Relaxed structures from a DFT study of these cases:
- the reaction O-H* + MoOCl4 → O-MoOCl3* + HCl at a full inhibitor layer of (dimethylamino)trimethylsilane (bound by SiMe3(NMe2) + H* → SiC3H9* + C2H7N; 2.8 per nm²), less one molecule per cell, on amorphous SiO2 with 4.1 OH per nm²
- MoOCl4 adsorbed on a full inhibitor layer of (dimethylamino)trimethylsilane (bound by SiMe3(NMe2) + H* → SiC3H9* + C2H7N; 2.8 per nm²), less one molecule per cell, on amorphous SiO2 with 4.1 OH per nm²
- the reaction O-[C3H9Si]* + MoOCl4 → O-MoOCl3* + [C3H9Si]Cl at a full inhibitor layer of (dimethylamino)trimethylsilane (bound by SiMe3(NMe2) + H* → SiC3H9* + C2H7N; 2.8 per nm²), less one molecule per cell, on amorphous SiO2 with 4.1 OH per nm²
- the reaction O-H* + MoOCl4 → O-MoOCl3* + HCl at a full inhibitor layer of (dimethylamino)trimethylsilane (bound by SiMe3(NMe2) + H* → SiC3H9* + C2H7N; 2.8 per nm²) on amorphous SiO2 with 4.1 OH per nm²
- the reaction O-[C3H9Si]* + MoOCl4 → O-MoCl4(O[C3H9Si])* at a full inhibitor layer of (dimethylamino)trimethylsilane (bound by SiMe3(NMe2) + H* → SiC3H9* + C2H7N; 2.8 per nm²) on amorphous SiO2 with 4.1 OH per nm²
- MoOCl4 adsorbed on a full inhibitor layer of (dimethylamino)trimethylsilane (bound by SiMe3(NMe2) + H* → SiC3H9* + C2H7N; 2.8 per nm²) on amorphous SiO2 with 4.1 OH per nm²

They can include metastable forms and reference structures, such as a clean host or a free molecule. Learned potentials proposed many of the starting structures, and made any amorphous part.

A slab (C12Cl4H44MoO61Si33), relaxed in r2SCAN+rVV10 with the first 34 atoms held:
155
Lattice="12.0481 0 0 -0.1842 12.0409 0 0 0 30" pbc="T T F"
H 6.495 8.504 6
H 1.397 2.37 6.221
H 5.891 4.253 6.189
H 11.44 11.547 6.236
O 0.269 11.591 6.618
O 0.771 2.226 6.933
O 8.161 3.645 7.092
H 10.633 4.226 7.212
Si 6.606 3.958 7.436
Si 6.571 8.685 7.449
Si 0.771 0.764 7.654
O 7.192 10.182 7.744
H 2.94 4.14 7.884
Si 9.444 3.98 8.027
O 5.941 2.668 8.148
O 7.549 7.546 8.092
O 5.076 8.57 8.086
O 2.237 0.405 8.21
O 6.488 5.182 8.481
O 9.145 0.083 8.704
O 11.695 0.874 8.784
O 9.067 5.368 8.81
O 3.884 10.753 8.875
O 9.703 2.679 8.951
Si 7.654 6.183 8.968
Si 7.948 10.878 9.001
Si 3.326 0.06 9.346
Si 10.2 1.178 9.301
Si 4.285 9.267 9.312
O 8.806 9.659 9.647
O 2.968 8.441 9.835
O 6.863 11.426 10.101
O 5.329 9.28 10.562
O 2.308 11.819 10.685
Si 3.006 4.298 9.328
O 3.019 5.894 9.455
O 4.471 1.162 9.663
Si 5.356 2.518 9.657
O 4.371 3.742 9.989
O 1.793 3.601 10.149
O 7.299 6.458 10.514
Si 2.853 7.018 10.572
O 6.544 2.646 10.758
O 10.334 1.101 10.91
Si 9.21 9.493 11.215
O 1.412 6.77 11.277
O 10.68 10.05 11.513
O 11.747 3.256 11.58
O 4.143 7.028 11.574
Si 1.315 3.313 11.674
O 9.021 7.973 11.704
Si 7.107 11.482 11.718
O 9.044 3.182 11.767
Si 10.451 2.362 11.937
Si 7.689 7.08 11.941
Si 4.982 8.392 11.911
Si 7.595 2.469 11.974
Si 2.001 0.293 12.129
O 7.892 0.885 12.073
O 8.194 10.373 12.097
O 1.994 1.926 12.212
O 0.309 11.856 12.383
O 6.422 7.958 12.524
O 1.739 4.569 12.642
Si 1.189 6.107 12.75
Si 11.384 10.659 12.836
O 5.902 11.226 12.773
O 4.008 9.238 12.875
O 8.013 5.955 13.037
O 2.751 11.6 13.234
O 10.684 1.859 13.445
O 7.044 2.881 13.443
O 11.74 6.074 13.371
O 0.209 9.408 13.382
O 1.943 7.206 13.695
Si 3.363 10.271 13.941
O 10.331 11.32 13.903
Si 1.136 8.484 14.343
Si 5.914 11.334 14.417
Si 10.181 0.771 14.531
Si 8.348 6.145 14.624
H 6.668 7.595 14.748
O 6.056 0.856 14.806
O 8.627 1.153 14.822
Si 7.226 1.963 14.784
H 4.108 3.158 14.79
H 4.88 4.749 14.785
O 9.733 6.985 14.758
H 1.825 0.945 14.935
Si 11.266 6.514 14.887
O 2.29 9.482 14.863
O 4.514 10.735 14.952
O 7.11 10.541 15.131
O 7.117 6.957 15.313
C 4.403 3.999 15.422
O 8.65 4.776 15.385
O 0.111 7.801 15.389
H 1.382 2.482 15.666
H 7.961 4.177 15.727
H 3.488 4.442 15.828
O 10.917 0.915 15.944
C 1.634 1.441 15.887
O 11.516 5.323 15.926
H -0.05 10.315 15.951
O 6.97 2.904 16.078
H 9.805 9.821 16.134
H 2.57 1.424 16.448
H 8.974 8.345 16.596
Si 0.256 0.59 16.797
Si 5.544 3.472 16.793
C 9.085 9.399 16.838
Si 7.47 10.288 16.753
C 0.302 10.791 16.865
H 5.981 8.322 17.043
H 1.352 10.531 16.996
H 4.652 1.2 17.261
H 6.486 5.712 17.297
H 8.669 0.448 17.355
H 10.215 3.005 17.384
H 5.135 9.834 17.409
H 6.913 0.497 17.539
H 1.524 3.739 17.515
C 6.084 9.303 17.51
Si 11.498 5.132 17.577
H 11.781 10.357 17.688
C 7.611 11.91 17.661
C 4.812 2.115 17.836
H 9.506 9.481 17.843
H 9.205 4.36 17.877
C 6.04 4.899 17.872
H 1.867 5.439 17.855
Cl 2.752 8.148 17.932
C 10.182 3.894 18.017
H 11.717 7.571 18.026
C 1.177 4.615 18.063
H 3.846 2.438 18.235
H 10.054 7.028 18.258
H 5.156 5.298 18.378
C 11.101 6.753 18.407
C 0.074 1.167 18.555
H 6.747 4.583 18.642
H 6.271 9.149 18.577
H 5.456 1.877 18.686
H 0.131 2.243 18.689
H 7.709 11.694 18.73
H 11.172 0.82 18.971
H 0.876 0.71 19.144
H 10.262 3.579 19.06
H 1.24 4.395 19.132
Cl 3.282 10.97 19.255
H 11.27 6.673 19.485
Mo 2.325 9.017 19.995
O 0.713 9.379 19.981
Cl 2.375 6.857 20.77
Cl 3.064 9.622 22.078

A slab (C12Cl4H44MoO61Si33), relaxed in r2SCAN+rVV10 with the first 34 atoms held:
155
Lattice="12.0481 0 0 -0.1842 12.0409 0 0 0 30" pbc="T T F"
H 6.495 8.504 6
H 1.397 2.37 6.221
H 5.891 4.253 6.189
H 11.44 11.547 6.236
O 0.269 11.591 6.618
O 0.771 2.226 6.933
O 8.161 3.645 7.092
H 10.633 4.226 7.212
Si 6.606 3.958 7.436
Si 6.571 8.685 7.449
Si 0.771 0.764 7.654
O 7.192 10.182 7.744
H 2.94 4.14 7.884
Si 9.444 3.98 8.027
O 5.941 2.668 8.148
O 7.549 7.546 8.092
O 5.076 8.57 8.086
O 2.237 0.405 8.21
O 6.488 5.182 8.481
O 9.145 0.083 8.704
O 11.695 0.874 8.784
O 9.067 5.368 8.81
O 3.884 10.753 8.875
O 9.703 2.679 8.951
Si 7.654 6.183 8.968
Si 7.948 10.878 9.001
Si 3.326 0.06 9.346
Si 10.2 1.178 9.301
Si 4.285 9.267 9.312
O 8.806 9.659 9.647
O 2.968 8.441 9.835
O 6.863 11.426 10.101
O 5.329 9.28 10.562
O 2.308 11.819 10.685
Si 3.006 4.3 9.329
O 3.019 5.896 9.456
O 4.471 1.162 9.662
Si 5.356 2.518 9.658
O 4.371 3.743 9.988
O 1.792 3.607 10.152
O 7.301 6.461 10.514
Si 2.853 7.019 10.574
O 6.541 2.646 10.764
O 10.333 1.1 10.909
Si 9.212 9.492 11.213
O 1.413 6.774 11.282
O 10.683 10.055 11.499
O 11.747 3.255 11.582
O 4.144 7.029 11.575
Si 1.316 3.317 11.678
O 9.024 7.973 11.707
Si 7.109 11.479 11.717
O 9.044 3.179 11.769
Si 10.452 2.361 11.936
Si 7.693 7.078 11.942
Si 4.984 8.392 11.913
Si 7.596 2.466 11.978
Si 2.004 0.3 12.127
O 7.891 0.882 12.072
O 8.198 10.373 12.097
O 2.002 1.932 12.213
O 0.308 11.872 12.374
O 6.423 7.954 12.526
O 1.735 4.573 12.648
Si 1.188 6.111 12.755
Si 11.394 10.663 12.818
O 5.904 11.217 12.771
O 4.005 9.235 12.879
O 8.02 5.946 13.031
O 2.753 11.6 13.228
O 0.238 9.417 13.342
O 10.686 1.852 13.442
O 11.737 6.081 13.374
O 7.051 2.869 13.452
O 1.94 7.209 13.706
Si 3.361 10.273 13.942
O 10.343 11.307 13.897
Si 1.137 8.499 14.332
Si 5.919 11.317 14.414
Si 10.193 0.758 14.525
Si 8.353 6.109 14.622
O 6.072 0.836 14.81
O 8.638 1.126 14.818
Si 7.243 1.943 14.788
H 4.145 3.019 14.811
H 4.851 4.641 14.795
O 9.723 6.97 14.768
H 6.64 7.514 14.752
Si 11.267 6.533 14.888
O 2.281 9.499 14.872
O 4.513 10.738 14.951
H 1.923 0.681 15.063
O 7.108 10.504 15.124
O 7.101 6.885 15.318
C 4.401 3.879 15.437
O 8.68 4.734 15.363
O 0.085 7.845 15.367
H 1.487 2.282 15.645
H 7.998 4.148 15.739
H 3.467 4.285 15.834
O 10.936 0.911 15.932
O 11.569 5.374 15.949
C 1.686 1.255 15.96
H 11.819 10.257 16.01
O 6.998 2.872 16.093
H 9.679 9.431 16.156
H 2.581 1.253 16.584
Si 0.221 0.517 16.834
Si 5.56 3.405 16.812
H 8.716 8.128 16.845
Si 7.402 10.21 16.752
H 5.697 8.411 16.904
C 8.937 9.191 16.918
C 0.136 10.706 16.933
H 1.156 10.354 17.089
H 4.733 1.115 17.298
H 6.424 5.682 17.289
H 8.763 0.276 17.358
H 7.019 0.48 17.516
H 1.506 3.593 17.454
C 5.932 9.316 17.466
H 5.042 9.947 17.482
H 10.124 3.311 17.559
Si 11.678 5.247 17.602
H 2.077 5.248 17.691
H 11.56 10.316 17.738
C 7.655 11.819 17.659
C 4.872 2.035 17.869
C 6.024 4.853 17.875
H 9.384 9.385 17.897
C 1.308 4.526 17.982
H 9.322 4.796 18.057
H 0.372 7.568 18.083
C 10.238 4.211 18.167
H 10.664 7.446 18.184
H 3.898 2.334 18.269
H 5.14 5.218 18.405
C 11.598 6.927 18.407
C -0.014 1.195 18.549
H 6.156 9.015 18.494
H 11.974 2.28 18.582
H 6.764 4.565 18.627
O 2.928 11.273 18.634
H 5.525 1.818 18.718
H 7.721 11.607 18.731
H 11.12 0.791 18.993
H 1.422 4.338 19.053
H 0.822 0.891 19.185
H 10.33 3.915 19.214
H 11.666 6.813 19.494
Cl 3.233 8.344 19.623
Mo 2.915 10.554 20.121
Cl 0.729 10.016 20.516
Cl 5.092 10.593 20.82
Cl 2.766 0.296 21.527

A slab (C12Cl4H44MoO61Si33), relaxed in r2SCAN+rVV10 with the first 34 atoms held:
155
Lattice="12.0481 0 0 -0.1842 12.0409 0 0 0 30" pbc="T T F"
H 6.495 8.504 6
H 1.397 2.37 6.221
H 5.891 4.253 6.189
H 11.44 11.547 6.235
O 0.269 11.591 6.618
O 0.771 2.226 6.933
O 8.161 3.645 7.092
H 10.633 4.226 7.212
Si 6.606 3.958 7.436
Si 6.571 8.685 7.449
Si 0.771 0.764 7.654
O 7.192 10.182 7.744
H 2.94 4.14 7.884
Si 9.444 3.98 8.027
O 5.941 2.668 8.148
O 7.549 7.546 8.092
O 5.076 8.57 8.086
O 2.237 0.405 8.21
O 6.488 5.182 8.481
O 9.145 0.083 8.704
O 11.695 0.874 8.784
O 9.067 5.368 8.81
O 3.884 10.753 8.875
O 9.703 2.679 8.951
Si 7.654 6.183 8.968
Si 7.948 10.878 9.001
Si 3.326 0.06 9.346
Si 10.2 1.178 9.301
Si 4.285 9.267 9.312
O 8.806 9.659 9.647
O 2.968 8.441 9.835
O 6.863 11.426 10.101
O 5.329 9.28 10.562
O 2.308 11.819 10.685
Si 3.007 4.298 9.329
O 3.017 5.895 9.457
O 4.472 1.162 9.663
Si 5.357 2.518 9.659
O 4.372 3.742 9.991
O 1.794 3.6 10.15
O 7.297 6.46 10.514
Si 2.854 7.019 10.574
O 6.546 2.646 10.76
O 10.337 1.099 10.909
Si 9.214 9.491 11.214
O 1.414 6.772 11.283
O 10.686 10.048 11.507
O 11.749 3.255 11.582
O 4.147 7.029 11.573
Si 1.317 3.314 11.677
O 9.024 7.971 11.703
Si 7.11 11.48 11.718
O 9.048 3.18 11.769
Si 10.455 2.359 11.938
Si 7.691 7.081 11.94
Si 4.983 8.394 11.913
Si 7.6 2.467 11.973
Si 2.004 0.295 12.13
O 7.894 0.882 12.07
O 8.198 10.372 12.097
O 1.998 1.927 12.215
O 0.313 11.855 12.383
O 6.423 7.96 12.524
O 1.74 4.57 12.644
Si 1.193 6.108 12.757
Si 11.392 10.653 12.831
O 5.905 11.223 12.775
O 4.008 9.24 12.879
O 8.014 5.955 13.035
O 2.757 11.602 13.235
O 10.692 1.85 13.444
O 7.051 2.874 13.444
O 11.745 6.074 13.379
O 0.22 9.402 13.371
O 1.95 7.206 13.704
Si 3.364 10.273 13.946
O 10.337 11.306 13.9
Si 1.141 8.485 14.345
Si 5.917 11.33 14.419
Si 10.194 0.758 14.528
Si 8.353 6.147 14.621
H 6.658 7.579 14.735
O 6.067 0.851 14.812
O 8.639 1.135 14.818
Si 7.242 1.953 14.783
H 4.123 3.151 14.825
H 4.899 4.741 14.786
O 9.734 6.995 14.754
Si 11.266 6.52 14.892
O 2.287 9.491 14.87
O 4.516 10.736 14.957
H 1.95 0.795 15.074
O 7.108 10.525 15.133
O 7.117 6.956 15.309
C 4.433 3.999 15.441
O 8.667 4.78 15.379
O 0.111 7.81 15.391
H 1.44 2.366 15.687
H 7.988 4.171 15.723
O 10.938 0.9 15.936
H 3.528 4.448 15.861
O 11.517 5.336 15.937
C 1.677 1.34 15.98
H -0.15 10.247 16.027
O 7.006 2.896 16.077
H 9.762 9.653 16.133
H 2.563 1.363 16.616
H 8.861 8.255 16.699
Si 0.236 0.537 16.837
Si 5.592 3.483 16.801
Si 7.457 10.27 16.755
C 9.031 9.315 16.869
C 0.226 10.73 16.927
H 5.865 8.365 17.044
H 1.271 10.442 17.053
H 4.688 1.229 17.282
H 6.52 5.738 17.281
H 8.707 0.402 17.358
H 10.196 3.044 17.411
H 6.953 0.497 17.532
H 1.504 3.69 17.506
C 6.039 9.328 17.525
H 5.124 9.922 17.462
Si 11.524 5.145 17.589
C 7.634 11.887 17.661
H 1.91 5.383 17.799
H 11.709 10.321 17.768
C 4.868 2.138 17.859
H 9.218 4.424 17.897
C 6.105 4.913 17.862
H 9.468 9.44 17.863
C 10.183 3.936 18.039
C 1.199 4.589 18.043
H 11.818 7.57 18.075
Cl 2.668 8.188 18.093
H 3.911 2.469 18.275
H 10.135 7.077 18.283
H 5.228 5.294 18.394
C 11.171 6.768 18.435
C -0.004 1.153 18.575
H 6.836 4.606 18.613
H 6.288 9.142 18.575
H 5.522 1.888 18.697
H 0.085 2.231 18.684
H 7.72 11.672 18.731
H 11.062 0.853 18.951
Cl 3.116 11.213 18.961
H 10.256 3.625 19.084
H 1.285 4.389 19.115
H 0.75 0.686 19.215
H 11.328 6.664 19.512
Mo 3.52 9.185 19.964
Cl 4.666 7.243 20.381
O 2.286 9.095 21.056
Cl 5.201 10.257 21.111

A slab (C12H44O60Si33), relaxed in r2SCAN+rVV10 with the first 34 atoms held:
149
Lattice="12.0481 0 0 -0.1842 12.0409 0 0 0 27.5" pbc="T T F"
H 6.495 8.504 6
H 1.397 2.37 6.221
H 5.891 4.253 6.189
H 11.44 11.547 6.235
O 0.269 11.591 6.618
O 0.771 2.226 6.933
O 8.161 3.645 7.092
H 10.633 4.226 7.212
Si 6.606 3.958 7.436
Si 6.571 8.685 7.449
Si 0.771 0.764 7.654
O 7.192 10.182 7.743
H 2.94 4.14 7.884
Si 9.444 3.98 8.027
O 5.941 2.668 8.148
O 7.549 7.546 8.092
O 5.076 8.57 8.086
O 2.237 0.405 8.21
O 6.488 5.182 8.481
O 9.145 0.083 8.704
O 11.695 0.874 8.784
O 9.067 5.368 8.81
O 3.884 10.753 8.875
O 9.703 2.679 8.951
Si 7.654 6.183 8.968
Si 7.948 10.878 9
Si 3.326 0.06 9.347
Si 10.2 1.178 9.301
Si 4.285 9.267 9.312
O 8.806 9.659 9.647
O 2.968 8.441 9.835
O 6.863 11.426 10.101
O 5.329 9.28 10.562
O 2.308 11.819 10.685
Si 3.008 4.298 9.329
O 3.023 5.894 9.454
O 4.472 1.162 9.663
Si 5.358 2.517 9.658
O 4.372 3.741 9.99
O 1.794 3.604 10.152
O 7.296 6.458 10.514
Si 2.855 7.018 10.571
O 6.546 2.644 10.761
O 10.334 1.097 10.909
Si 9.21 9.49 11.214
O 1.413 6.771 11.274
O 10.681 10.047 11.509
O 11.748 3.249 11.584
O 4.144 7.029 11.574
Si 1.315 3.313 11.676
O 9.02 7.97 11.703
Si 7.108 11.48 11.718
O 9.048 3.177 11.769
Si 10.454 2.355 11.94
Si 7.687 7.079 11.94
Si 4.981 8.393 11.912
Si 7.599 2.466 11.975
Si 2 0.295 12.128
O 7.893 0.881 12.074
O 8.194 10.37 12.097
O 1.998 1.927 12.214
O 0.306 11.861 12.375
O 6.421 7.961 12.523
O 1.732 4.571 12.645
Si 1.185 6.11 12.747
Si 11.39 10.657 12.828
O 5.901 11.225 12.772
O 4.006 9.237 12.878
O 8.005 5.954 13.037
O 2.746 11.596 13.232
O 10.688 1.849 13.448
O 7.057 2.877 13.448
O 11.731 6.089 13.356
O 0.228 9.41 13.363
O 1.943 7.203 13.697
Si 3.36 10.27 13.943
O 10.338 11.307 13.902
Si 1.139 8.485 14.337
Si 5.911 11.333 14.415
Si 10.191 0.756 14.533
Si 8.337 6.158 14.623
O 9.721 7.001 14.746
H 6.664 7.615 14.735
O 6.063 0.855 14.804
O 8.638 1.139 14.827
Si 7.241 1.954 14.785
H 4.17 3.134 14.764
H 4.89 4.749 14.787
Si 11.254 6.53 14.871
O 2.288 9.483 14.871
H 1.95 0.826 15.008
O 4.51 10.742 14.952
O 7.102 10.534 15.133
O 7.105 6.975 15.305
C 4.427 3.978 15.41
O 8.643 4.798 15.399
O 0.099 7.816 15.377
H 1.34 2.397 15.518
H 7.962 4.183 15.726
H 3.493 4.386 15.804
O 10.934 0.889 15.945
C 1.653 1.413 15.879
O 11.506 5.338 15.907
O 6.992 2.895 16.081
H -0.006 10.269 16.052
H 9.769 9.764 16.173
H 2.545 1.543 16.494
H 8.904 8.308 16.634
Si 0.271 0.584 16.807
Si 5.565 3.467 16.788
Si 7.433 10.28 16.761
C 9.032 9.361 16.868
H 5.801 8.418 16.956
C 0.307 10.787 16.957
H 1.347 10.52 17.154
H 4.648 1.207 17.282
H 6.484 5.722 17.275
H 8.7 0.403 17.374
H 10.219 3.043 17.404
H 6.944 0.524 17.51
H 1.54 3.754 17.452
C 6.022 9.327 17.518
Si 11.528 5.16 17.559
H 5.111 9.926 17.57
H 1.903 5.459 17.727
C 7.612 11.903 17.661
C 4.832 2.123 17.847
H 11.743 10.396 17.772
H 9.235 4.417 17.892
C 6.064 4.9 17.857
H 9.439 9.444 17.879
C 10.206 3.938 18.028
C 1.221 4.646 17.993
H 11.838 7.577 18.076
H 10.14 7.111 18.194
H 3.879 2.465 18.26
H 5.189 5.285 18.388
C 11.161 6.782 18.397
C 0.096 1.225 18.544
H 6.287 9.026 18.536
H 0.131 2.307 18.634
H 6.795 4.591 18.608
H 5.486 1.882 18.688
H 7.673 11.693 18.734
H 11.209 0.876 18.989
H 0.917 0.811 19.139
H 10.29 3.632 19.073
H 1.335 4.454 19.062
H 11.258 6.667 19.48

A slab (C12H44O60Si33), relaxed in r2SCAN+rVV10 with the first 34 atoms held:
149
Lattice="12.0481 0 0 -0.1842 12.0409 0 0 0 27.5" pbc="T T F"
H 6.495 8.504 6
H 1.397 2.37 6.221
H 5.891 4.253 6.189
H 11.44 11.547 6.235
O 0.269 11.591 6.618
O 0.771 2.226 6.933
O 8.161 3.645 7.092
H 10.633 4.226 7.212
Si 6.606 3.958 7.436
Si 6.571 8.685 7.449
Si 0.771 0.764 7.654
O 7.192 10.182 7.743
H 2.94 4.14 7.884
Si 9.444 3.98 8.027
O 5.941 2.668 8.148
O 7.549 7.546 8.092
O 5.076 8.57 8.086
O 2.237 0.405 8.21
O 6.488 5.182 8.481
O 9.145 0.083 8.704
O 11.695 0.874 8.784
O 9.067 5.368 8.81
O 3.884 10.753 8.875
O 9.703 2.679 8.951
Si 7.654 6.183 8.968
Si 7.948 10.878 9
Si 3.326 0.06 9.347
Si 10.2 1.178 9.301
Si 4.285 9.267 9.312
O 8.806 9.659 9.647
O 2.968 8.441 9.835
O 6.863 11.426 10.101
O 5.329 9.28 10.562
O 2.308 11.819 10.685
Si 3.003 4.306 9.333
O 2.988 5.9 9.487
O 4.468 1.167 9.664
Si 5.356 2.522 9.659
O 4.374 3.752 9.985
O 1.795 3.604 10.158
O 7.308 6.456 10.519
Si 2.837 7.031 10.601
O 6.544 2.649 10.764
O 10.346 1.102 10.906
Si 9.226 9.487 11.203
O 1.408 6.791 11.344
O 10.713 10.028 11.439
O 11.754 3.271 11.592
O 4.135 7.043 11.593
Si 1.322 3.329 11.685
O 9.031 7.973 11.705
Si 7.126 11.479 11.715
O 9.059 3.183 11.751
Si 10.465 2.363 11.931
Si 7.699 7.081 11.947
Si 4.986 8.403 11.918
Si 7.613 2.469 11.965
Si 2.012 0.313 12.127
O 7.907 0.884 12.061
O 8.22 10.376 12.087
O 2.007 1.944 12.219
O 0.315 11.879 12.351
O 6.425 7.956 12.527
O 1.75 4.577 12.662
Si 1.207 6.113 12.821
Si 11.416 10.646 12.756
O 5.926 11.217 12.773
O 4.012 9.265 12.875
O 8.042 5.965 13.047
O 2.762 11.643 13.246
O 0.295 9.418 13.265
O 10.7 1.839 13.431
O 7.096 2.875 13.446
O 11.79 6.045 13.524
O 1.965 7.222 13.757
O 10.313 11.264 13.788
Si 3.38 10.31 13.939
Si 1.163 8.545 14.317
Si 5.942 11.332 14.416
Si 10.215 0.695 14.468
H 4.313 3.387 14.622
Si 8.398 6.129 14.634
H 5.234 4.894 14.677
O 6.101 0.857 14.794
O 8.677 1.106 14.816
Si 7.29 1.942 14.776
O 9.745 7.027 14.78
H 6.667 7.512 14.8
O 2.297 9.541 14.867
Si 11.287 6.621 14.988
O 4.533 10.76 14.953
O 7.124 10.523 15.131
C 4.646 4.196 15.278
O 7.146 6.883 15.349
O 8.77 4.755 15.359
O 0.088 7.975 15.372
H 1.639 2.229 15.599
H 3.756 4.727 15.625
H 8.104 4.142 15.72
O 11.028 0.702 15.83
O 7.063 2.884 16.075
H 0.374 3.291 16.224
O 11.555 5.614 16.21
H 9.909 10.232 16.298
H 1.769 11.516 16.263
C 1.044 2.47 16.487
H 9.258 8.605 16.473
Si 5.637 3.542 16.711
Si 7.487 10.308 16.758
C 9.199 9.621 16.86
Si 0.103 0.951 17.005
H 4.385 1.405 16.991
H 6.167 8.215 17.052
H 0.542 10.593 17.13
C 1.079 11.545 17.105
H 2.268 6.793 17.16
H 8.407 0.578 17.349
H 1.735 2.818 17.255
H 2.326 5.036 17.341
H 6.704 5.677 17.387
H 6.658 0.401 17.53
C 6.205 9.196 17.524
H 5.213 9.649 17.465
C 4.695 2.231 17.635
C 7.431 11.938 17.66
Si 0.04 5.885 17.771
C 1.902 5.952 17.755
C 6.185 4.863 17.893
H 11.678 8.344 17.879
H 9.521 9.61 17.904
H 1.681 11.607 18.016
H 3.793 2.682 18.059
H 5.318 5.29 18.403
H 5.275 1.828 18.467
H 10.311 7.43 18.523
C 11.4 7.468 18.463
C 11.199 1.048 18.602
H 10.403 1.792 18.574
H 10.39 4.339 18.645
H 6.439 9.045 18.582
H 11.973 3.563 18.672
H 6.847 4.444 18.655
H 7.556 11.748 18.731
H 10.737 0.072 18.777
C 11.453 4.504 18.837
H 2.29 6.072 18.77
H 11.84 1.268 19.459
H 11.78 7.601 19.481
H 11.563 4.767 19.892

A slab (C12Cl4H44MoO61Si33), relaxed in r2SCAN+rVV10 with the first 34 atoms held:
155
Lattice="12.0481 0 0 -0.1842 12.0409 0 0 0 30" pbc="T T F"
H 6.495 8.504 6
H 1.397 2.37 6.221
H 5.891 4.253 6.189
H 11.44 11.547 6.235
O 0.269 11.591 6.618
O 0.771 2.226 6.933
O 8.161 3.645 7.092
H 10.633 4.226 7.212
Si 6.606 3.958 7.436
Si 6.571 8.685 7.449
Si 0.771 0.764 7.654
O 7.192 10.182 7.744
H 2.94 4.14 7.884
Si 9.444 3.98 8.027
O 5.941 2.668 8.148
O 7.549 7.546 8.092
O 5.076 8.57 8.086
O 2.237 0.405 8.21
O 6.488 5.182 8.481
O 9.145 0.083 8.704
O 11.695 0.874 8.784
O 9.067 5.368 8.81
O 3.884 10.753 8.875
O 9.703 2.679 8.951
Si 7.654 6.183 8.968
Si 7.948 10.878 9.001
Si 3.326 0.06 9.346
Si 10.2 1.178 9.301
Si 4.285 9.267 9.312
O 8.806 9.659 9.647
O 2.968 8.441 9.835
O 6.863 11.426 10.101
O 5.329 9.28 10.562
O 2.308 11.819 10.685
Si 2.99 4.31 9.332
O 2.984 5.903 9.48
O 4.466 1.166 9.661
Si 5.344 2.525 9.652
O 4.355 3.747 9.985
O 1.771 3.626 10.157
O 7.352 6.445 10.542
Si 2.847 7.032 10.598
O 6.536 2.657 10.743
O 10.337 1.096 10.909
Si 9.237 9.488 11.206
O 1.418 6.8 11.347
O 10.721 10.036 11.456
O 11.746 3.269 11.616
O 4.147 7.037 11.584
O 9.045 3.169 11.702
Si 1.315 3.34 11.687
O 9.035 7.979 11.75
Si 7.131 11.472 11.705
Si 10.448 2.362 11.937
Si 7.593 2.484 11.95
Si 4.975 8.412 11.918
Si 7.68 7.111 11.977
Si 2.005 0.327 12.121
O 7.846 0.894 12.092
O 8.266 10.416 12.082
O 2.014 1.958 12.206
O 0.296 11.927 12.347
O 6.43 8.011 12.495
O 1.748 4.588 12.666
O 5.934 11.1 12.722
Si 1.229 6.13 12.824
O 3.947 9.276 12.815
Si 11.405 10.692 12.768
O 7.925 6.016 13.15
O 0.328 9.485 13.252
O 2.745 11.66 13.252
O 10.673 1.823 13.436
O 7.078 2.963 13.409
O 11.82 6.071 13.548
O 1.964 7.253 13.762
O 10.311 11.289 13.834
Si 3.381 10.315 13.913
H 4.676 3.881 14.198
H 3.798 2.353 14.285
O 9.528 4.273 14.26
Si 1.172 8.591 14.298
Si 5.957 11.315 14.348
Si 10.139 0.722 14.496
Si 8.75 5.665 14.478
O 6.062 0.859 14.554
Si 7.192 1.997 14.727
O 8.611 1.208 14.822
C 4.076 3.244 14.851
O 9.771 6.859 14.871
O 2.325 9.545 14.87
O 4.564 10.729 14.904
H 9.939 3.867 15.035
Si 11.368 6.645 15.024
Cl 4.886 6.827 15.044
H 3.162 3.795 15.078
O 7.161 10.643 15.159
H 1.338 2.277 15.255
H 6.042 6.305 15.28
O 0.054 8.066 15.339
O 7.792 5.521 15.84
O 10.879 0.778 15.908
H 1.558 11.533 15.854
O 6.669 2.813 16.027
H 0.324 3.361 16.21
C 0.988 2.495 16.269
O 11.728 5.71 16.286
Si 5.016 2.828 16.407
H 8.634 8.34 16.399
H 2.659 5.68 16.505
H 9.705 9.726 16.518
H 4.516 0.365 16.577
H 2.41 7.408 16.743
Si 7.384 10.433 16.81
C 1.019 11.536 16.8
Si 0.118 0.989 16.923
H 1.86 2.784 16.857
C 8.811 9.263 16.948
H 0.432 10.615 16.854
H 5.358 8.981 17.025
C 4.493 1.238 17.224
Cl 9.437 3.424 17.17
C 2.285 6.427 17.206
H 9.001 0.347 17.393
H 4.819 5.128 17.365
H 7.298 0.784 17.494
H 3.468 1.356 17.582
C 5.792 9.824 17.562
H 5.051 10.625 17.568
H 1.765 11.498 17.597
C 4.718 4.105 17.714
Mo 8.209 5.33 17.672
Si 0.517 6.147 17.692
C 7.83 12.022 17.672
H 11.417 8.369 17.778
H 3.682 3.987 18.044
O 9.501 6.311 17.968
H 9.024 9.012 17.99
H 5.113 1.047 18.103
H 2.934 6.41 18.085
Cl 6.564 6.787 18.266
C -0.104 7.726 18.482
H 0.757 3.817 18.581
H 5.346 3.956 18.594
H 5.962 9.528 18.601
C 11.559 1.109 18.679
H 7.834 11.826 18.749
H 10.853 1.916 18.863
C 0.335 4.762 18.919
H 0.759 8.285 18.854
H 11.081 0.168 18.963
H 11.337 4.588 19.177
H 0.366 1.252 19.347
H 11.278 7.533 19.324
Cl 7.806 4.236 19.669
H 0.853 5.051 19.839
